Relaxed structures from a DFT study of these cases:
- an O vacancy near the interface of amorphous SiO2 on amorphous InGaZnO4 (model 2)
- an O vacancy with added 2 H near the interface of amorphous SiO2 on amorphous InGaZnO4 (model 2)

They can include metastable forms and reference structures, such as a clean host or a free molecule. Learned potentials proposed many of the starting structures, and made any amorphous part.

A periodic cell (Ga20H2In20O149Si35Zn20, charge +4), relaxed in HSE06:
246
Lattice="11 0 0 0 11 0 0 0 26.7144" pbc="T T T"
O 7.233 2.111 0.051
Zn 9.165 1.898 0.404
O 7.721 7.5 0.386
Zn 10.603 4.337 0.976
O 6.82 9.892 0.996
Ga 2.872 10.628 0.951
Zn 2.476 7.667 1.068
Zn 6.213 0.864 1.231
H 7.76 7.295 1.348
In 0.208 10.515 1.447
O 9.359 0.363 1.584
O 9.815 6.019 1.558
O 10.069 8.747 1.639
O 4.48 0.074 1.713
O 3.918 6.508 1.685
Zn 2.248 2.666 1.769
O 9.37 3.069 2.046
O 1.893 9.346 1.978
O 1.773 0.874 2.216
O 1.132 4.256 2.171
In 8.272 9.578 2.487
O 3.604 3.505 2.801
In 5.562 6.814 2.756
Zn 10.671 7.168 2.797
O 7.505 7.561 2.972
O 6.432 1.779 3.095
In 2.803 5.372 3.114
O 1.549 7.053 3.088
In 7.753 3.519 3.204
Zn 9.783 1.404 3.277
Ga 4.67 10.343 3.417
O 6.392 4.983 3.487
Ga 1.959 8.712 3.809
Zn 4.644 2.414 3.906
In 0.04 3.997 3.903
O 3.843 8.778 3.897
O 6.427 10.095 3.966
O 8.845 10.823 4.086
Zn 1.818 0.932 4.303
O 9.151 4.774 4.295
Ga 8.422 6.492 4.302
O 0.195 2.037 4.371
O 3.896 0.635 4.497
O 4.377 6.301 4.512
Ga 7.195 0.786 4.586
O 10.02 7.356 4.661
O 1.06 10.091 4.683
O 8.381 2.268 4.869
O 1.517 4.885 5.167
Ga 5.618 5.077 5.224
O 4.494 3.607 5.547
O 7.058 6.806 5.531
Zn 6.849 8.845 5.586
Ga 3.86 7.738 5.673
Zn 9.78 10.617 5.707
O 1.977 7.921 5.765
Ga 2.717 3.763 6.139
O 6.252 1.031 6.207
O 2.363 1.942 6.256
In 0.207 6.561 6.259
O 6.903 4.376 6.402
O 5.058 9.049 6.391
In 4.33 0.164 6.534
In 9.02 3.365 6.521
Ga 1.202 9.611 6.544
O 8.247 9.781 6.602
O 0.051 0.104 6.979
O 9.421 5.429 7.023
Zn 6.149 2.778 7.241
Ga 7.632 5.921 7.232
O 4.218 6.619 7.156
Ga 0.935 1.623 7.412
O 10.844 8.505 7.387
O 2.697 10.248 7.413
O 10.837 3.102 7.497
Zn 7.253 0.192 7.893
O 2.717 4.328 7.878
O 7.409 7.584 8.016
Zn 5.505 7.811 7.983
Ga 8.918 8.684 8.044
O 8.019 2.197 8.09
O 0.945 6.142 8.26
Ga 2.916 6.165 8.416
O 5.179 0.182 8.569
Zn 0.168 4.467 8.842
O 5.29 3.051 8.916
Zn 3.253 2.913 9.027
O 7.173 5.228 9.025
O 1.763 1.621 9.077
Ga 0.517 7.898 9.169
O 2.405 7.911 9.207
In 3.574 9.715 9.229
O 8.161 9.97 9.227
O 9.69 7.379 9.321
Ga 8.592 2.608 9.821
O 5.109 8.352 9.776
Ga 5.61 4.619 9.901
O 4.118 5.771 9.856
Ga 8.602 5.998 9.939
O 10.001 1.471 10.164
O 9.482 4.33 10.197
O 0.272 9.41 10.347
In 5.194 1.287 10.434
Zn 9.678 10.561 10.371
Ga 0.729 1.983 10.55
In 6.947 8.866 10.733
O 1.089 3.835 10.8
O 3.832 2.845 10.907
O 3.46 10.825 10.954
O 7.289 2.067 11.05
Ga 4.14 7.135 11.2
O 8.028 7.033 11.344
O 5.992 10.632 11.508
Ga 2.77 4.053 11.712
O 6.025 4.811 11.681
In 1.634 10.135 11.745
O 8.628 9.707 11.88
Zn 10.601 4.629 11.989
O 2.951 8.371 12.018
O 0.955 1.111 12.129
O 0.009 6.489 12.122
O 3.189 5.778 12.308
O 5.567 7.872 12.279
In 9.701 8.026 12.501
Zn 6.89 3.35 12.572
In 7.481 0.358 12.739
Zn 1.662 7.089 12.949
In 4.451 9.724 12.855
In 6.852 6.293 12.989
O 2.53 3.521 13.441
O 0.511 8.94 13.364
O 8.119 4.593 13.511
O 6.218 1.923 13.621
O 10.42 3.501 13.623
O 2.549 10.449 13.768
O 9.048 0.707 13.912
In 1.011 2.116 13.937
O 8.417 7.345 14.042
O 5.74 10.55 14.249
In 3.508 5.076 14.36
Si 1.268 9.828 14.534
Si 9.197 4.024 14.602
O 5.395 6.066 14.551
Si 5.669 1.049 14.888
O 2.189 6.584 14.915
O 0.25 0.029 14.963
Si 9.608 10.937 15.184
O 4.185 1.52 15.29
O 9.078 9.425 15.309
O 8.443 2.929 15.494
Si 8.31 8.027 15.516
O 9.797 5.064 15.688
O 4.136 8.128 15.656
O 1.705 2.439 15.774
Si 5.409 7.137 15.811
O 6.719 8.049 15.836
O 1.617 8.974 15.835
Si 2.596 7.713 16.027
O 6.66 1.164 16.159
Si 3.213 2.393 16.228
O 3.916 3.966 16.209
O 9.257 0.683 16.559
Si 8.088 1.795 16.585
O 8.995 7.246 16.732
Si 9.452 5.746 17.121
O 5.184 6.166 17.081
Si 4.717 4.679 17.501
O 2.543 7.243 17.548
O 3.286 1.913 17.744
O 5.982 3.797 17.881
O 8.281 5.005 17.954
O 8.091 2.379 18.078
O 10.732 5.838 18.086
O 0.899 0.711 18.333
Si 7.451 3.767 18.567
O 3.682 4.708 18.708
Si 2.163 1.626 18.862
O 10.102 9.592 18.876
Si 2.571 7.725 19.097
O 2.901 9.291 19.214
O 1.525 3.007 19.389
Si 10.941 10.909 19.37
Si 10.905 6.309 19.63
O 1.165 7.299 19.741
O 3.01 0.824 20
O 3.687 6.963 19.966
O 9.646 7.212 20.109
Si 9.346 8.801 20.109
O 9.89 0.874 20.17
O 7.346 3.772 20.181
Si 3.795 5.38 20.183
O 7.731 9.041 20.173
Si 2.553 10.326 20.416
O 0.112 4.968 20.533
O 0.965 10.401 20.528
Si 1.302 3.875 20.721
O 5.243 5.155 20.795
O 2.645 4.708 21.085
Si 6.255 4.051 21.335
O 9.839 9.608 21.46
Si 9.464 0.204 21.594
Si 7.254 9.631 21.621
O 5.666 9.717 21.747
O 5.448 2.732 21.813
O 3.107 9.833 21.836
O 7.862 0.14 21.852
O 1.022 2.807 21.9
O 6.874 4.678 22.676
O 7.835 8.615 22.738
Si 4.432 10.122 22.684
O 10.2 1.006 22.782
O 4.443 0.675 23.09
Si 0.264 2.15 23.139
Si 4.993 2.15 23.239
O 9.215 5.464 23.411
O 10.523 3.362 23.901
Si 7.664 5.314 23.876
O 3.836 3.06 23.974
O 4.45 9.313 24.073
Si 10.485 4.916 24.207
O 0.873 5.722 24.158
Si 8.129 8.156 24.226
O 1.261 1.544 24.267
O 6.248 2.149 24.285
O 7.239 6.768 24.383
O 3.165 7.181 24.804
O 9.618 7.938 24.794
O 7.504 4.284 25.196
O 7.442 9.28 25.208
Si 1.993 6.175 25.267
Si 4.017 8.459 25.343
Si 3.605 3.471 25.514
Si 6.525 3.019 25.605
O 2.762 4.813 25.71
H 9.019 4.712 25.833
O 9.962 5.005 25.819
Si 1.23 1.606 25.869
O 5.081 3.511 26.21
O 5.346 8.076 26.218
O 2.666 2.358 26.346
O 1.373 0.105 26.482
O 1.186 6.831 26.522
Si 6.764 8.746 26.548
O 3.143 9.197 26.47
O 10.989 2.373 26.563
In 10.01 7.289 26.658

A periodic cell (Ga20H2In20O149Si35Zn20, charge +2), relaxed in HSE06:
246
Lattice="11 0 0 0 11 0 0 0 26.7144" pbc="T T T"
In 0.051 9.051 0.041
O 6.989 1.495 0.123
In 8.678 6.145 0.105
O 3.52 9.031 0.133
Zn 9.056 1.133 0.198
Zn 10.697 3.543 0.648
O 6.732 6.899 0.746
Zn 5.906 0.176 0.93
O 6.793 9.479 0.902
O 9.758 10.513 0.992
Ga 2.569 10.502 1.111
Zn 2.684 7.523 1.21
O 9.739 7.754 1.25
Zn 2.26 2.527 1.644
O 9.461 2.409 1.728
O 3.988 6.185 1.712
O 4.258 0.033 1.782
H 4.386 3.611 1.833
O 1.44 9.172 1.804
O 1.052 4.027 2.087
O 9.003 5.278 2.059
O 1.674 0.834 2.191
In 8.481 9.252 2.248
Zn 10.567 0.72 2.447
Zn 10.733 6.584 2.418
O 3.811 3.369 2.575
In 5.749 6.68 2.589
In 8.022 3.393 2.817
O 1.534 6.853 2.909
In 2.878 5.291 3.256
O 6.635 1.99 3.362
O 7.498 7.66 3.429
Ga 4.578 10.278 3.467
O 8.936 10.814 3.533
O 6.78 5.068 3.635
Ga 1.655 8.601 3.641
O 3.543 8.784 3.716
Ga 8.49 6.021 3.814
O 6.372 10.193 3.773
In 0.139 3.605 3.904
Zn 4.866 2.335 4.063
O 0.14 1.621 4.199
Zn 1.901 0.793 4.325
O 9.217 4.085 4.438
O 4.476 6.315 4.391
O 10.097 6.714 4.383
O 3.881 0.649 4.497
Ga 7.369 0.647 4.473
O 0.925 10.007 4.622
O 1.687 4.596 4.958
Zn 6.905 8.69 5.135
Zn 10.066 0.085 5.169
Ga 5.733 5.168 5.325
O 4.483 3.721 5.367
Ga 3.723 7.745 5.473
O 1.788 7.773 5.533
O 8.642 1.391 5.646
O 5.049 9.026 5.968
O 6.66 6.739 6.09
O 8.347 9.591 6.088
O 6.19 0.989 6.228
O 2.331 1.827 6.232
Ga 2.792 3.622 6.153
In 0.162 6.453 6.207
O 6.994 4.214 6.403
In 4.352 0.053 6.539
In 9.051 3.279 6.472
Ga 1.105 9.51 6.478
O 0.014 0.006 6.913
O 9.511 5.343 7.042
O 3.998 6.673 7.006
Zn 7.909 0.411 7.315
Ga 7.716 5.805 7.315
O 2.721 9.881 7.251
Ga 0.891 1.523 7.417
Zn 6.234 2.667 7.359
O 10.937 3.093 7.388
O 10.864 8.346 7.43
Zn 5.576 7.751 7.506
Ga 9.028 8.856 7.606
O 2.87 4.145 7.881
O 8.09 2.293 8.154
O 1.062 6.09 8.162
O 8.187 7.401 8.325
Ga 2.978 6.004 8.362
O 4.428 0.63 8.586
Zn 0.111 4.468 8.796
O 8.373 10.141 8.785
Zn 3.352 2.528 8.889
O 5.414 3.068 9.034
O 7.184 5.254 9.046
O 1.671 1.48 9.072
O 5.423 8.768 9.05
In 3.545 9.722 9.188
Ga 0.658 7.843 9.254
O 2.562 7.748 9.508
O 4.186 5.792 9.795
Ga 8.696 6.184 9.813
Ga 8.611 2.694 9.866
Ga 5.657 4.666 9.929
O 0.491 9.592 10.042
O 9.483 4.389 10.149
Zn 9.793 10.567 10.077
O 9.982 1.506 10.155
O 10.296 7.095 10.198
In 6.97 8.938 10.378
In 5.263 1.352 10.455
Ga 0.708 1.972 10.536
O 1.032 3.816 10.79
O 3.686 2.653 10.854
O 7.353 2.139 11.12
O 3.47 10.581 11.06
Ga 3.714 7.071 11.152
O 7.862 7.115 11.181
O 6.066 10.645 11.323
O 8.677 9.727 11.541
Ga 2.719 3.913 11.672
O 5.934 4.752 11.743
In 1.555 10.11 11.752
Zn 10.548 4.648 11.945
O 5.309 7.885 11.873
O 0.93 1.109 12.117
O 3.009 5.668 12.237
O 2.702 8.256 12.248
In 9.633 7.946 12.26
In 7.575 0.382 12.502
Zn 6.919 3.388 12.692
O 10.778 6.314 12.788
In 6.688 6.406 12.797
In 4.362 9.646 12.78
Zn 1.463 7.036 13.165
O 0.296 9.057 13.281
O 2.554 3.426 13.432
O 6.166 1.844 13.507
O 8.083 4.721 13.549
O 10.335 3.454 13.62
O 8.157 7.574 13.834
O 2.431 10.457 13.794
O 8.973 0.699 13.86
In 0.942 2.098 13.921
O 5.602 10.489 14.172
In 3.457 5.051 14.288
O 5.266 6.197 14.409
Si 1.12 9.836 14.481
Si 9.171 4.084 14.598
Si 5.607 0.992 14.78
O 0.157 0.052 14.994
O 2.16 6.49 15.036
Si 9.514 10.97 15.162
O 4.154 1.527 15.261
O 8.958 9.482 15.341
Si 8.157 8.096 15.368
O 8.309 3.011 15.452
O 4.015 8.208 15.605
Si 5.29 7.213 15.711
O 1.422 8.887 15.739
O 1.649 2.447 15.75
O 9.854 5.01 15.756
O 6.588 8.128 15.791
Si 2.507 7.738 16.028
O 6.602 1.141 16.06
Si 3.164 2.395 16.178
O 3.862 3.973 16.184
O 9.184 0.773 16.512
Si 7.984 1.849 16.52
O 8.858 7.222 16.506
O 5.091 6.201 16.954
Si 9.388 5.824 17.083
Si 4.652 4.733 17.448
O 2.519 7.432 17.593
O 3.173 1.936 17.711
O 5.916 3.872 17.866
O 8.221 5.057 17.891
O 7.97 2.418 18.03
O 10.534 6.146 18.171
O 0.742 0.803 18.426
Si 7.394 3.835 18.526
O 3.667 4.833 18.693
Si 2.026 1.76 18.828
Si 2.545 7.898 19.139
O 9.826 9.795 19.245
O 1.435 3.182 19.308
O 2.934 9.45 19.32
Si 10.836 0.052 19.553
Si 10.842 6.545 19.715
O 1.107 7.535 19.745
O 2.875 1.032 20.009
O 3.621 7.074 19.995
O 7.361 3.932 20.137
Si 3.809 5.494 20.171
O 9.929 1.138 20.365
O 9.68 7.433 20.436
O 0.142 5.16 20.52
Si 2.525 10.525 20.465
Si 9.278 8.994 20.586
O 0.931 10.458 20.599
Si 1.285 4.017 20.681
O 5.276 5.355 20.771
O 7.689 9.051 20.964
O 2.676 4.768 21.059
Si 6.454 4.456 21.371
Si 9.395 0.587 21.795
O 0.999 2.908 21.828
O 9.805 9.973 21.833
O 7.774 0.542 21.917
O 3.164 10.229 21.894
O 5.731 3.208 22.104
Si 7.25 10.013 22.218
O 5.666 9.875 22.344
O 7.273 5.335 22.428
Si 4.331 10.532 22.934
O 10.048 1.507 22.952
O 4.611 1.094 23.172
Si 0.461 2.265 23.187
Si 5.155 2.563 23.434
O 9.626 4.953 23.446
O 8.758 7.346 23.413
Si 8.254 5.81 23.61
O 7.855 9.719 23.711
O 1.38 1.208 24.036
O 3.898 3.372 24.116
O 0.956 5.993 24.249
O 0.471 3.448 24.284
Si 8.862 8.643 24.367
O 3.885 9.92 24.359
Si 10.806 4.88 24.511
O 6.344 2.599 24.558
O 3.222 7.356 24.769
O 10.304 9.102 24.853
O 7.681 5.589 25.088
Si 3.989 8.664 25.347
Si 2.062 6.389 25.35
O 5.568 8.314 25.452
Si 3.456 3.551 25.644
Si 1.229 1.278 25.651
O 8.146 8.197 25.806
O 2.769 4.981 25.893
Si 6.352 2.84 26.142
O 10.319 4.955 26.084
O 2.417 2.377 26.241
O 10.835 1.834 26.26
O 1.56 10.826 26.278
Si 6.708 8.245 26.549
O 4.802 3.244 26.581
O 1.321 7.165 26.561
H 7.206 3.906 26.69

A periodic cell (Ga20H2In20O149Si35Zn20, charge +1, net moment 1 μB), relaxed in HSE06:
246
Lattice="11 0 0 0 11 0 0 0 26.7144" pbc="T T T"
In 0.052 9.048 0.039
O 6.988 1.486 0.102
In 8.673 6.144 0.11
O 3.52 9.036 0.12
Zn 9.059 1.124 0.188
Zn 10.691 3.545 0.655
O 6.726 6.908 0.732
O 6.804 9.49 0.897
Zn 5.921 0.189 0.967
O 9.762 10.507 0.982
Ga 2.569 10.51 1.103
Zn 2.68 7.528 1.215
O 9.748 7.743 1.235
O 9.449 2.397 1.706
Zn 2.252 2.541 1.658
O 3.98 6.188 1.709
O 4.256 0.033 1.78
H 4.399 3.623 1.835
O 1.445 9.177 1.79
O 1.042 4.035 2.084
O 8.986 5.271 2.051
O 1.666 0.838 2.174
In 8.495 9.238 2.251
Zn 10.559 0.735 2.442
Zn 10.721 6.565 2.431
O 3.818 3.369 2.569
In 5.74 6.691 2.589
In 8.011 3.386 2.806
O 1.527 6.864 2.911
O 6.625 1.965 3.337
In 2.873 5.298 3.262
O 7.493 7.66 3.427
Ga 4.571 10.276 3.467
O 8.94 10.812 3.527
O 6.757 5.066 3.633
Ga 1.651 8.61 3.637
O 3.54 8.782 3.707
Ga 8.474 6.012 3.819
O 6.365 10.185 3.772
In 0.139 3.635 3.93
Zn 4.864 2.336 4.053
O 0.141 1.636 4.196
Zn 1.896 0.802 4.311
O 9.186 4.089 4.441
O 4.467 6.314 4.405
O 10.079 6.718 4.39
Ga 7.367 0.636 4.456
O 3.87 0.651 4.489
O 0.921 10.017 4.619
O 1.689 4.628 5.001
Zn 6.893 8.682 5.134
Zn 10.078 0.1 5.161
Ga 5.734 5.163 5.324
O 4.498 3.704 5.385
Ga 3.72 7.744 5.479
O 1.794 7.793 5.536
O 8.627 1.373 5.64
O 5.037 9.03 5.976
O 6.661 6.733 6.106
O 8.323 9.587 6.104
O 6.173 0.986 6.238
Ga 2.801 3.616 6.161
In 0.197 6.421 6.177
O 2.35 1.814 6.26
O 6.995 4.212 6.419
In 4.322 0.071 6.539
In 9.034 3.258 6.457
Ga 1.101 9.502 6.477
O 0.007 10.998 6.918
O 3.987 6.682 7.028
O 9.527 5.319 7.111
Zn 7.883 0.388 7.302
Ga 7.715 5.793 7.331
O 2.707 9.89 7.27
Ga 0.895 1.51 7.427
Zn 6.219 2.662 7.361
O 10.919 3.062 7.375
O 10.866 8.336 7.438
Zn 5.572 7.754 7.509
Ga 9.035 8.843 7.6
O 2.888 4.133 7.892
O 8.083 2.274 8.155
O 1.068 6.093 8.18
O 8.185 7.4 8.339
Ga 2.977 5.982 8.374
O 4.422 0.626 8.601
Zn 10.979 4.52 8.686
O 8.374 10.127 8.795
Zn 3.346 2.52 8.903
O 1.661 1.477 9.092
O 5.424 3.058 9.053
O 7.175 5.258 9.07
O 5.425 8.761 9.064
In 3.547 9.715 9.191
Ga 0.66 7.83 9.252
O 2.568 7.747 9.537
O 4.175 5.776 9.818
Ga 8.689 6.19 9.824
Ga 8.607 2.692 9.859
Ga 5.65 4.657 9.945
O 0.5 9.583 10.049
O 9.48 4.39 10.15
Zn 9.816 10.569 10.058
O 9.974 1.506 10.176
O 10.296 7.094 10.215
In 7.006 8.96 10.344
In 5.261 1.339 10.46
Ga 0.698 1.988 10.55
O 3.694 2.649 10.871
O 1.036 3.802 10.869
O 7.36 2.145 11.131
O 3.482 10.577 11.072
Ga 3.7 7.073 11.155
O 7.86 7.133 11.189
O 6.086 10.639 11.333
O 8.703 9.739 11.542
Ga 2.727 3.904 11.695
O 5.928 4.752 11.764
In 1.562 10.11 11.757
Zn 10.563 4.659 11.941
O 5.292 7.872 11.893
O 0.925 1.101 12.127
O 3 5.669 12.255
In 9.638 7.952 12.26
O 2.694 8.258 12.268
In 7.613 0.397 12.479
Zn 6.918 3.388 12.701
O 10.765 6.315 12.815
In 6.682 6.418 12.794
In 4.374 9.64 12.78
Zn 1.458 7.031 13.167
O 0.293 9.063 13.295
O 6.184 1.829 13.514
O 2.596 3.413 13.461
O 10.342 3.452 13.632
O 8.083 4.721 13.563
O 8.152 7.583 13.842
O 2.432 10.464 13.807
O 8.971 0.7 13.882
In 0.957 2.103 13.918
O 5.585 10.475 14.199
In 3.474 5.062 14.287
O 5.28 6.2 14.431
Si 1.123 9.839 14.488
Si 9.175 4.081 14.602
Si 5.615 0.982 14.784
O 0.16 0.05 15.015
O 2.164 6.487 15.043
Si 9.52 10.969 15.176
O 4.169 1.536 15.268
Si 8.158 8.099 15.374
O 8.962 9.482 15.364
O 8.313 3.012 15.465
O 4.018 8.206 15.626
Si 5.297 7.217 15.728
O 1.427 8.886 15.748
O 1.652 2.44 15.759
O 9.861 5.005 15.763
O 6.594 8.134 15.816
Si 2.508 7.734 16.03
O 6.608 1.134 16.069
Si 3.171 2.4 16.175
O 3.864 3.981 16.192
O 9.19 0.773 16.528
Si 7.988 1.845 16.525
O 8.861 7.219 16.509
O 5.1 6.206 16.974
Si 9.391 5.821 17.083
Si 4.654 4.735 17.453
O 2.511 7.416 17.595
O 3.183 1.941 17.71
O 5.917 3.871 17.872
O 8.224 5.057 17.895
O 7.969 2.417 18.037
O 10.538 6.145 18.172
O 0.747 0.807 18.417
Si 7.396 3.835 18.527
O 3.67 4.833 18.699
Si 2.032 1.763 18.821
Si 2.542 7.896 19.135
O 9.827 9.795 19.233
O 1.442 3.186 19.301
O 2.93 9.45 19.299
Si 10.837 0.054 19.54
Si 10.844 6.545 19.714
O 1.106 7.537 19.75
O 2.876 1.029 20.003
O 3.619 7.079 19.997
O 7.363 3.936 20.137
Si 3.811 5.499 20.174
O 9.93 1.141 20.35
O 9.68 7.435 20.43
O 0.146 5.159 20.518
Si 2.524 10.52 20.451
Si 9.279 8.998 20.577
O 0.931 10.456 20.584
Si 1.289 4.016 20.678
O 5.28 5.367 20.77
O 7.691 9.056 20.953
O 2.678 4.77 21.06
Si 6.455 4.461 21.37
Si 9.395 0.593 21.782
O 1.002 2.899 21.813
O 9.808 9.98 21.818
O 7.774 0.547 21.895
O 3.166 10.203 21.872
O 5.723 3.213 22.089
Si 7.253 10.018 22.209
O 5.669 9.876 22.331
O 7.279 5.339 22.421
O 10.045 1.516 22.935
Si 4.326 10.525 22.917
O 4.587 1.095 23.118
Si 0.462 2.267 23.179
Si 5.141 2.555 23.411
O 9.635 4.974 23.432
O 8.749 7.362 23.394
Si 8.259 5.823 23.603
O 7.864 9.734 23.698
O 1.378 1.21 24.022
O 3.891 3.366 24.095
O 0.966 5.997 24.238
O 0.474 3.459 24.26
O 3.884 9.923 24.342
Si 8.863 8.651 24.362
O 6.332 2.561 24.527
Si 10.811 4.891 24.505
O 3.233 7.361 24.751
O 10.31 9.101 24.84
O 7.686 5.603 25.076
Si 2.074 6.394 25.34
Si 3.994 8.67 25.34
O 5.576 8.334 25.439
Si 1.229 1.281 25.643
Si 3.457 3.548 25.629
O 8.144 8.21 25.793
O 2.783 4.985 25.87
Si 6.354 2.823 26.111
O 10.318 4.954 26.071
O 10.831 1.839 26.232
O 2.416 2.381 26.222
O 1.566 10.829 26.262
O 1.333 7.17 26.545
Si 6.71 8.258 26.546
O 4.808 3.239 26.551
H 7.218 3.899 26.607

A periodic cell (Ga20In20O150Si35Zn20), relaxed in r2SCAN:
245
Lattice="11 0 0 0 11 0 0 0 26.7144" pbc="T T T"
In 0.027 9.021 0.06
O 3.449 9.112 0.144
O 7.293 1.869 0.236
Zn 9.173 1.288 0.29
In 8.533 6.047 0.393
O 7.32 4.29 0.595
Zn 10.8 3.69 0.674
O 6.796 7.255 0.712
O 9.828 10.592 0.975
O 6.604 9.809 1.137
Ga 2.588 10.58 1.132
Zn 6.075 0.751 1.243
Zn 2.644 7.595 1.244
O 9.689 7.817 1.26
O 3.958 6.313 1.704
O 4.29 0.185 1.778
Zn 2.424 2.583 1.752
O 1.471 9.216 1.842
O 9.671 2.558 1.948
O 1.11 4.117 2.078
O 1.671 0.889 2.206
In 8.441 9.316 2.228
O 9.17 5.406 2.327
Zn 10.637 0.738 2.483
In 7.851 3.507 2.484
In 5.759 6.678 2.529
Zn 10.634 6.723 2.615
O 3.682 3.411 2.861
O 1.486 6.894 3
O 6.594 1.902 3.176
In 2.83 5.263 3.189
O 7.481 7.692 3.371
Ga 4.62 10.321 3.4
O 8.968 10.861 3.513
O 6.704 5.018 3.55
In 10.928 3.603 3.723
Ga 1.732 8.628 3.681
O 3.622 8.811 3.773
O 6.375 10.217 3.893
Zn 4.816 2.379 3.981
Ga 8.389 6.036 4.117
Zn 1.937 0.861 4.331
O 0.176 1.656 4.3
Ga 7.394 0.698 4.417
O 4.47 6.269 4.432
O 3.889 0.63 4.51
O 9.11 4.142 4.553
O 10.026 6.855 4.577
O 0.951 10.009 4.652
O 1.524 4.645 5.067
Zn 6.962 8.669 5.099
Zn 10.089 0.097 5.173
Ga 5.745 5.078 5.246
O 4.548 3.616 5.532
Ga 3.832 7.702 5.523
O 8.634 1.379 5.64
O 1.903 7.773 5.63
O 7.069 6.593 5.703
Ga 2.757 3.624 6.101
In 0.296 6.321 6.142
O 5.172 8.945 6.093
O 8.366 9.632 6.085
O 6.19 0.995 6.259
O 2.355 1.813 6.292
O 6.973 4.199 6.449
In 4.366 0.037 6.515
In 9.049 3.254 6.482
Ga 1.111 9.478 6.484
O 0 10.973 6.954
O 4.227 6.639 7.096
Zn 7.874 0.389 7.281
Zn 6.141 2.669 7.327
O 9.556 5.338 7.267
Ga 7.725 5.778 7.261
O 2.725 9.896 7.263
Ga 0.892 1.496 7.424
O 10.853 8.318 7.449
O 10.891 3.032 7.495
Ga 9.022 8.826 7.567
Zn 5.712 7.822 7.656
O 2.873 4.133 7.861
O 8.049 2.261 8.161
O 1.126 6.101 8.188
O 7.907 7.481 8.222
Ga 3.044 5.964 8.34
O 4.424 0.636 8.601
Zn 10.994 4.543 8.731
Zn 3.341 2.513 8.843
O 8.367 10.111 8.8
O 7.14 5.266 9.035
O 1.675 1.419 9.101
O 5.413 3.053 9.062
Ga 0.657 7.817 9.209
O 5.344 8.781 9.218
In 3.479 9.776 9.211
O 2.57 7.777 9.544
Ga 8.584 2.692 9.846
O 4.147 5.762 9.85
Ga 8.619 6.171 9.791
Ga 5.631 4.653 9.938
Zn 9.836 10.575 10.008
O 10.19 7.142 10.089
O 0.498 9.566 10.066
O 9.952 1.507 10.197
O 9.419 4.396 10.201
In 7.015 9.016 10.361
In 5.212 1.339 10.483
Ga 0.691 2 10.515
O 3.635 2.674 10.841
O 0.995 3.837 10.806
O 7.338 2.162 11.14
Ga 3.692 7.122 11.139
O 3.477 10.654 11.109
O 7.833 7.146 11.173
O 6.075 10.658 11.412
O 8.722 9.779 11.547
Ga 2.692 3.961 11.641
O 5.894 4.761 11.766
In 1.545 10.138 11.779
Zn 10.501 4.643 11.926
O 5.273 7.876 11.96
O 0.889 1.125 12.113
O 2.959 5.717 12.244
In 9.628 7.97 12.219
O 2.684 8.307 12.277
In 7.65 0.449 12.479
Zn 6.88 3.399 12.691
O 10.769 6.33 12.731
In 6.666 6.43 12.802
In 4.381 9.677 12.807
Zn 1.453 7.045 13.134
O 0.262 9.074 13.323
O 2.553 3.433 13.411
O 6.179 1.847 13.542
O 8.046 4.74 13.547
O 10.305 3.47 13.623
O 8.16 7.596 13.844
O 2.39 10.509 13.844
O 8.989 0.775 13.907
In 0.933 2.109 13.906
In 3.451 5.061 14.266
O 5.548 10.494 14.286
O 5.267 6.172 14.463
Si 1.09 9.851 14.521
Si 9.133 4.097 14.591
Si 5.589 1.019 14.818
O 2.118 6.482 15.022
O 0.132 0.058 15.077
Si 9.489 0.018 15.212
O 4.129 1.59 15.257
Si 8.139 8.124 15.374
O 8.88 9.544 15.372
O 8.268 3.055 15.487
O 3.982 8.188 15.645
O 1.607 2.509 15.749
O 9.814 5.043 15.735
Si 5.269 7.204 15.749
O 6.572 8.117 15.817
O 1.4 8.885 15.774
Si 2.465 7.71 16.035
O 6.557 1.203 16.127
Si 3.126 2.437 16.177
O 3.832 4.009 16.221
O 8.874 7.273 16.521
O 9.146 0.824 16.564
Si 7.949 1.907 16.575
O 5.068 6.223 17.024
Si 9.365 5.845 17.069
Si 4.612 4.751 17.499
O 2.452 7.343 17.595
O 3.127 1.939 17.7
O 5.883 3.904 17.943
O 8.183 5.122 17.912
O 7.956 2.493 18.088
O 10.566 6.086 18.122
O 0.685 0.821 18.455
Si 7.368 3.908 18.596
O 3.615 4.808 18.744
Si 2.003 1.746 18.837
Si 2.49 7.835 19.136
O 9.898 9.722 19.148
O 2.827 9.406 19.245
O 1.417 3.162 19.335
Si 10.806 0.025 19.573
Si 10.798 6.459 19.686
O 1.073 7.439 19.788
O 2.888 0.989 19.973
O 3.602 7.054 20.002
O 7.335 4.048 20.212
Si 3.731 5.465 20.23
O 9.585 7.335 20.322
O 9.795 0.987 20.432
Si 9.254 8.914 20.441
Si 2.519 10.483 20.43
O 0.022 5.075 20.512
O 0.928 10.492 20.629
Si 1.202 3.975 20.714
O 7.643 9.068 20.69
O 5.149 5.243 20.907
O 2.551 4.793 21.097
Si 6.412 4.456 21.502
O 9.842 9.751 21.742
O 0.914 2.855 21.84
O 3.241 10.092 21.786
Si 9.418 0.346 21.894
Si 7.255 9.668 22.174
O 7.836 0.208 22.254
O 5.931 3.15 22.299
O 5.684 9.669 22.449
O 7.133 5.478 22.544
O 4.618 1.032 22.944
Si 4.344 10.458 22.893
O 10.143 1.25 23.011
Si 0.406 2.248 23.24
O 7.966 8.718 23.274
Si 5.214 2.4 23.549
O 9.499 5.293 23.5
Si 7.947 5.4 23.938
O 1.468 1.397 24.126
O 3.941 3.294 24.112
O 0.09 3.483 24.202
O 0.972 5.949 24.27
O 3.767 9.954 24.309
Si 10.696 4.994 24.539
Si 8.668 8.319 24.657
O 6.191 2.148 24.79
O 3.221 7.398 24.797
O 7.388 4.256 24.899
O 8.05 6.76 24.907
O 10.229 8.478 24.899
Si 2.08 6.389 25.374
Si 3.934 8.751 25.369
O 5.529 8.529 25.513
Si 3.632 3.608 25.674
Si 1.354 1.395 25.753
O 2.806 4.989 25.851
O 7.977 9.124 25.881
Si 6.645 3.24 26.069
O 10.185 5.036 26.102
O 2.605 2.412 26.323
O 1.564 10.885 26.285
O 10.969 1.99 26.353
O 5.028 3.574 26.492
O 1.324 7.155 26.585
Si 6.629 8.693 26.663
